Relaxed surfaces of Ge4Se9 (Pca21)

Miller indices refer to the conventional cell with roughly a = 17.8 Å, b = 7.0 Å, c = 12.1 Å. A slab's termination, or an adsorbate's site, needn't be the most stable one. Unless it was free, the lattice is the bulk crystal's, which may come from another functional.

A (010) slab with H added as an adsorbate (32 Ge, 1 H and 72 Se atoms, net moment 1 μB), relaxed in RPBE with the first 76 atoms held:
105
Lattice="11.6526 0 0 0 17.6177 0 0 0 27.3197" pbc="T T F"
Se 10.584 2.95 5.302
Se 4.758 5.859 5.302
Se 10.904 9.708 5.514
Se 5.078 16.718 5.514
Se 6.961 9.735 6.372
Se 6.518 13.165 6.408
Se 0.691 13.262 6.408
Se 1.135 16.691 6.372
Ge 11.395 1.021 6.665
Ge 5.569 7.788 6.665
Se 3.369 10.721 6.692
Se 9.196 15.706 6.692
Ge 10.927 11.449 6.845
Ge 5.101 14.978 6.845
Ge 11.14 3.872 7.464
Ge 5.313 4.937 7.464
Ge 5.506 11.287 7.579
Ge 11.332 15.14 7.579
Se 5.514 2.563 7.682
Se 11.341 6.246 7.682
Se 9.37 0.205 7.787
Se 3.544 8.604 7.787
Se 1.289 2.346 7.926
Se 7.116 6.463 7.926
Se 9.462 11.837 8.688
Se 3.635 14.589 8.688
Se 9.361 3.01 8.994
Se 3.535 5.798 8.994
Ge 5.787 2.539 10.134
Ge 11.613 6.27 10.134
Se 5.426 11.263 10.128
Se 11.252 15.163 10.128
Se 9.604 8.995 10.202
Se 3.777 17.432 10.202
Ge 10.922 12.829 10.404
Ge 5.096 13.597 10.404
Se 1.224 11.474 10.482
Se 7.05 14.953 10.482
Se 7.467 0.927 10.712
Se 1.029 4.217 10.707
Se 6.855 4.592 10.707
Se 1.641 7.881 10.712
Ge 10.734 2.903 10.943
Ge 4.907 5.906 10.943
Se 11.493 0.667 11.156
Se 5.666 8.142 11.156
Se 3.784 1.955 11.308
Se 9.61 6.853 11.308
Ge 0.037 9.55 11.274
Ge 5.863 16.877 11.274
Se 9.326 12.604 12.177
Se 3.5 13.823 12.177
Se 9.326 3.795 12.643
Se 3.5 5.014 12.643
Ge 0.037 0.741 13.546
Ge 5.863 8.068 13.546
Se 3.784 10.764 13.512
Se 9.61 15.662 13.512
Se 11.493 9.476 13.664
Se 5.666 16.951 13.664
Ge 10.734 11.712 13.877
Ge 4.907 14.714 13.877
Se 7.467 9.736 14.107
Se 1.029 13.026 14.113
Se 6.855 13.401 14.113
Se 1.641 16.69 14.107
Se 1.224 2.665 14.338
Se 7.05 6.144 14.338
Ge 10.922 4.021 14.416
Ge 5.096 4.788 14.416
Se 9.604 0.186 14.617
Se 3.777 8.623 14.617
Se 5.426 2.455 14.692
Se 11.252 6.354 14.692
Ge 5.787 11.347 14.685
Ge 11.613 15.079 14.685
Se 9.432 11.944 15.904
Se 3.641 14.505 15.968
Se 9.409 3.057 16.111
Se 3.724 5.774 16.209
Se 1.352 11.136 16.912
Se 9.39 9.056 17.047
Se 5.587 11.272 17.139
Se 11.431 15.082 17.148
Se 3.64 17.077 17.057
Ge 11.315 6.333 17.24
Se 7.203 15.225 17.234
Ge 11.249 12.708 17.396
Ge 5.826 2.146 17.52
Ge 5.434 13.622 17.467
Se 3.307 1.84 17.908
Ge 10.809 2.667 17.999
Ge 5.194 6.024 18.086
Se 9.167 6.919 18.093
Ge 11.429 9.835 18.17
Se 0.647 4.43 18.406
Se 1.131 7.861 18.46
Ge 5.523 16.39 18.533
Se 6.389 4.178 18.877
Se 10.709 0.924 19.319
Se 5.232 7.866 19.288
H 3.445 1.551 19.361
Se 6.405 0.649 19.62
Se 10.681 11.777 19.553
Se 4.654 14.368 19.62

A (010) slab (32 Ge and 72 Se atoms), relaxed in RPBE with the first 76 atoms held:
104
Lattice="11.6526 0 0 0 17.6177 0 0 0 27.3197" pbc="T T F"
Se 10.584 2.95 5.302
Se 4.758 5.859 5.302
Se 10.904 9.708 5.514
Se 5.078 16.718 5.514
Se 6.961 9.735 6.372
Se 6.518 13.165 6.408
Se 0.691 13.262 6.408
Se 1.135 16.691 6.372
Ge 11.395 1.021 6.665
Ge 5.569 7.788 6.665
Se 3.369 10.721 6.692
Se 9.196 15.706 6.692
Ge 10.927 11.449 6.845
Ge 5.101 14.978 6.845
Ge 11.14 3.872 7.464
Ge 5.313 4.937 7.464
Ge 5.506 11.287 7.579
Ge 11.332 15.14 7.579
Se 5.514 2.563 7.682
Se 11.341 6.246 7.682
Se 9.37 0.205 7.787
Se 3.544 8.604 7.787
Se 1.289 2.346 7.926
Se 7.116 6.463 7.926
Se 9.462 11.837 8.688
Se 3.635 14.589 8.688
Se 9.361 3.01 8.994
Se 3.535 5.798 8.994
Ge 5.787 2.539 10.134
Ge 11.613 6.27 10.134
Se 5.426 11.263 10.128
Se 11.252 15.163 10.128
Se 9.604 8.995 10.202
Se 3.777 17.432 10.202
Ge 10.922 12.829 10.404
Ge 5.096 13.597 10.404
Se 1.224 11.474 10.482
Se 7.05 14.953 10.482
Se 7.467 0.927 10.712
Se 1.029 4.217 10.707
Se 6.855 4.592 10.707
Se 1.641 7.881 10.712
Ge 10.734 2.903 10.943
Ge 4.907 5.906 10.943
Se 11.493 0.667 11.156
Se 5.666 8.142 11.156
Se 3.784 1.955 11.308
Se 9.61 6.853 11.308
Ge 0.037 9.55 11.274
Ge 5.863 16.877 11.274
Se 9.326 12.604 12.177
Se 3.5 13.823 12.177
Se 9.326 3.795 12.643
Se 3.5 5.014 12.643
Ge 0.037 0.741 13.546
Ge 5.863 8.068 13.546
Se 3.784 10.764 13.512
Se 9.61 15.662 13.512
Se 11.493 9.476 13.664
Se 5.666 16.951 13.664
Ge 10.734 11.712 13.877
Ge 4.907 14.714 13.877
Se 7.467 9.736 14.107
Se 1.029 13.026 14.113
Se 6.855 13.401 14.113
Se 1.641 16.69 14.107
Se 1.224 2.665 14.338
Se 7.05 6.144 14.338
Ge 10.922 4.021 14.416
Ge 5.096 4.788 14.416
Se 9.604 0.186 14.617
Se 3.777 8.623 14.617
Se 5.426 2.455 14.692
Se 11.252 6.354 14.692
Ge 5.787 11.347 14.685
Ge 11.613 15.079 14.685
Se 9.38 11.929 15.872
Se 9.431 3.052 16.101
Se 3.799 14.604 16.099
Se 3.743 5.677 16.254
Se 1.23 11.01 16.75
Ge 5.525 2.135 17.118
Se 9.327 8.953 17.068
Se 5.515 10.93 17.075
Se 11.395 15.029 17.143
Se 6.82 0.104 17.151
Ge 11.338 6.265 17.236
Ge 11.22 12.645 17.352
Ge 5.138 16.118 17.715
Ge 10.815 2.635 17.998
Ge 5.245 5.735 18.108
Se 9.184 6.818 18.116
Ge 11.383 9.76 18.128
Ge 4.717 12.946 18.087
Se 0.728 4.345 18.332
Se 6.646 3.85 18.425
Se 3.067 17.188 18.404
Se 1.114 7.81 18.466
Se 6.549 14.468 18.659
Se 3.842 1.745 18.813
Se 10.551 0.938 19.356
Se 10.681 11.7 19.509
Se 3.037 13.085 19.54
Se 5.241 7.315 19.623

A (001) slab (16 Ge and 36 Se atoms), relaxed in r2SCAN+rVV10 with the first 18 atoms held:
52
Lattice="6.9431 0 0 0 17.6177 0 0 0 23.6323" pbc="T T F"
Se 1.588 4.57 10.248
Se 5.355 13.378 10.248
Se 4.957 6.186 10.419
Se 1.986 14.995 10.419
Se 1.686 0.94 10.856
Se 5.257 9.749 10.856
Se 3.312 3.068 12.812
Se 6.623 3.779 12.776
Se 3.631 11.877 12.812
Se 0.32 12.587 12.776
Se 4.703 0.15 13.058
Se 1.157 6.86 13.055
Se 2.24 8.959 13.058
Se 5.786 15.669 13.055
Ge 1.384 2.936 14.155
Ge 5.559 11.744 14.155
Ge 4.865 3.987 14.339
Ge 2.078 12.796 14.339
Se 6.652 4.992 6.912
Se 3.275 5.685 6.902
Se 0.291 13.801 6.912
Se 3.668 14.494 6.902
Se 1.189 1.958 7.217
Se 4.665 8.656 7.246
Se 5.754 10.767 7.217
Se 2.279 17.464 7.246
Ge 1.394 5.856 8.306
Ge 5.549 14.665 8.306
Ge 4.856 4.845 8.462
Ge 2.087 13.654 8.462
Se 4.641 2.566 8.993
Se 1.181 8.093 8.976
Se 2.302 11.375 8.993
Se 5.762 16.902 8.976
Ge 2.272 2.563 9.232
Ge 4.671 11.372 9.232
Ge 5.771 8.083 9.275
Ge 1.172 16.892 9.275
Se 4.588 6.261 14.808
Se 2.356 15.07 14.808
Se 1.164 0.711 14.863
Se 5.779 9.52 14.863
Ge 5.745 0.717 15.127
Ge 2.219 6.232 15.088
Ge 1.198 9.525 15.127
Ge 4.724 15.041 15.088
Se 1.452 4.262 16.108
Se 5.491 13.071 16.108
Se 4.929 2.629 16.248
Se 2.014 11.438 16.248
Se 1.698 7.857 16.716
Se 5.245 16.666 16.716

A (001) slab (32 Ge and 72 Se atoms), relaxed in r2SCAN+rVV10 with the first 58 atoms held:
104
Lattice="6.9431 0 0 0 17.6177 0 0 0 35.2849" pbc="T T F"
Se 1.686 0.94 10.856
Se 5.257 9.749 10.856
Se 3.312 3.068 12.812
Se 6.623 3.779 12.776
Se 3.631 11.877 12.812
Se 0.32 12.587 12.776
Se 4.703 0.15 13.058
Se 1.157 6.86 13.055
Se 2.24 8.959 13.058
Se 5.786 15.669 13.055
Ge 1.384 2.936 14.155
Ge 5.559 11.744 14.155
Ge 4.865 3.987 14.339
Ge 2.078 12.796 14.339
Se 4.618 6.27 14.806
Se 2.325 15.079 14.806
Se 1.183 0.714 14.868
Se 5.76 9.523 14.868
Ge 5.772 0.724 15.1
Ge 2.256 6.25 15.056
Ge 1.171 9.533 15.1
Ge 4.687 15.059 15.056
Se 1.588 4.239 16.074
Se 5.355 13.048 16.074
Se 4.957 2.622 16.245
Se 1.986 11.431 16.245
Se 1.686 7.869 16.682
Se 5.257 16.678 16.682
Se 6.623 5.03 18.603
Se 3.312 5.74 18.639
Se 0.32 13.839 18.603
Se 3.631 14.549 18.639
Se 1.157 1.949 18.881
Se 4.703 8.659 18.884
Se 5.786 10.757 18.881
Se 2.24 17.468 18.884
Ge 1.384 5.873 19.982
Ge 5.559 14.682 19.982
Ge 4.865 4.821 20.165
Ge 2.078 13.63 20.165
Se 4.618 2.539 20.632
Se 2.325 11.348 20.632
Se 1.183 8.095 20.694
Se 5.76 16.904 20.694
Ge 2.256 2.559 20.882
Ge 5.772 8.085 20.927
Ge 4.687 11.368 20.882
Ge 1.171 16.894 20.927
Se 1.588 4.57 21.9
Se 5.355 13.378 21.9
Se 4.957 6.186 22.071
Se 1.986 14.995 22.071
Se 1.686 0.94 22.509
Se 5.257 9.749 22.509
Se 6.623 3.779 24.429
Se 0.32 12.587 24.429
Se 3.312 3.068 24.465
Se 3.631 11.877 24.465
Se 6.625 4.97 6.783
Se 3.216 5.688 6.769
Se 0.318 13.779 6.783
Se 3.727 14.497 6.769
Se 1.17 1.959 7.187
Se 4.644 8.681 7.207
Se 5.773 10.767 7.187
Se 2.3 17.49 7.207
Ge 1.349 5.853 8.196
Ge 5.594 14.662 8.196
Ge 4.809 4.828 8.297
Ge 2.134 13.636 8.297
Se 4.601 2.57 8.919
Se 1.147 8.089 8.883
Se 2.343 11.379 8.919
Se 5.796 16.898 8.883
Ge 2.237 2.571 9.212
Ge 5.74 8.089 9.232
Ge 4.706 11.38 9.212
Ge 1.203 16.898 9.232
Se 1.527 4.602 10.162
Se 5.416 13.41 10.162
Se 4.912 6.136 10.257
Se 2.032 14.945 10.257
Se 4.684 0.133 24.743
Se 1.134 6.846 24.741
Se 2.259 8.941 24.743
Se 5.809 15.654 24.741
Ge 1.383 2.948 25.85
Ge 5.56 11.757 25.85
Ge 4.865 3.995 25.99
Ge 2.078 12.804 25.99
Se 1.157 0.717 26.534
Se 4.581 6.265 26.473
Se 5.786 9.526 26.534
Se 2.362 15.074 26.473
Ge 5.737 0.719 26.798
Ge 2.215 6.238 26.768
Ge 1.206 9.528 26.798
Ge 4.728 15.047 26.768
Se 1.447 4.271 27.797
Se 5.496 13.08 27.797
Se 4.921 2.639 27.905
Se 2.022 11.447 27.905
Se 1.697 7.864 28.397
Se 5.246 16.673 28.397
